Relaxed surfaces of La5PSe4 (I4/mmm)

Miller indices refer to the conventional cell with roughly a = 4.3 Å, c = 30.5 Å. A slab's termination, or an adsorbate's site, needn't be the most stable one. Unless it was free, the lattice is the bulk crystal's, which may come from another functional.

A (001) slab with La4Se4 beyond the crystal's formula (La9PSe8), relaxed in r2SCAN+rVV10:
18
Lattice="4.2932 0 0 0 4.2932 0 0 0 40.1357" pbc="T T F"
Se 2.147 2.147 7.749
La 0 0 8.1
La 2.147 2.147 10.919
Se 0 0 10.998
La 0 0 13.965
Se 2.147 2.147 14.029
Se 0 0 17.009
La 2.147 2.147 17.157
La 0 0 20.068
P 2.147 2.147 20.068
La 2.147 2.147 22.979
Se 0 0 23.126
Se 2.147 2.147 26.107
La 0 0 26.171
Se 0 0 29.137
La 2.147 2.147 29.217
La 0 0 32.036
Se 2.147 2.147 32.387

A (001) slab with La2Se2 beyond the crystal's formula (La7PSe6), relaxed in r2SCAN+rVV10:
14
Lattice="4.2932 0 0 0 4.2932 0 0 0 33.9543" pbc="T T F"
Se 0 0 7.677
La 2.147 2.147 8.049
La 0 0 10.813
Se 2.147 2.147 10.99
Se 0 0 13.909
La 2.147 2.147 14.047
La 0 0 16.977
P 2.147 2.147 16.977
La 2.147 2.147 19.907
Se 0 0 20.045
Se 2.147 2.147 22.964
La 0 0 23.141
La 2.147 2.147 25.905
Se 0 0 26.277

A (001) slab with La3PSe2 beyond the crystal's formula (La8P2Se6), relaxed in r2SCAN+rVV10:
16
Lattice="4.2932 0 0 0 4.2932 0 0 0 36.9322" pbc="T T F"
Se 0 0 7.718
La 2.147 2.147 8.062
La 0 0 10.865
P 2.147 2.147 10.879
La 2.147 2.147 13.796
Se 0 0 13.93
Se 2.147 2.147 16.895
La 0 0 16.988
La 2.147 2.147 19.944
Se 0 0 20.037
Se 2.147 2.147 23.002
La 0 0 23.136
P 0 0 26.053
La 2.147 2.147 26.067
La 0 0 28.87
Se 2.147 2.147 29.214

A (001) slab (La5PSe4), relaxed in r2SCAN+rVV10:
10
Lattice="4.2932 0 0 0 4.2932 0 0 0 27.8686" pbc="T T F"
Se 2.147 2.147 7.735
La 0 0 8.021
Se 0 0 10.935
La 2.147 2.147 10.949
La 0 0 13.934
P 2.147 2.147 13.934
Se 0 0 16.934
La 2.147 2.147 16.919
La 0 0 19.847
Se 2.147 2.147 20.134

A (001) slab with La2Se4 beyond the crystal's formula (La12P2Se12), relaxed in r2SCAN+rVV10:
26
Lattice="4.2932 0 0 0 8.5863 0 0 0 33.9543" pbc="T T F"
La 2.147 6.44 7.805
Se 0 4.443 7.929
Se 0 8.436 7.929
La 0 0.059 10.798
La 0 4.234 10.798
Se 2.147 6.44 10.864
Se 2.147 2.147 10.981
Se 0 4.297 13.89
Se 0 8.583 13.89
La 2.147 2.147 14.097
La 2.147 6.44 14.062
La 0 0 16.977
P 2.147 2.147 17.001
La 0 4.293 16.977
P 2.147 6.44 16.953
La 2.147 2.147 19.892
La 2.147 6.44 19.858
Se 0 0.004 20.064
Se 0 4.29 20.064
Se 2.147 6.44 22.973
Se 2.147 2.147 23.091
La 0 4.352 23.156
La 0 8.527 23.156
Se 0 0.15 26.025
Se 0 4.143 26.025
La 2.147 2.147 26.15
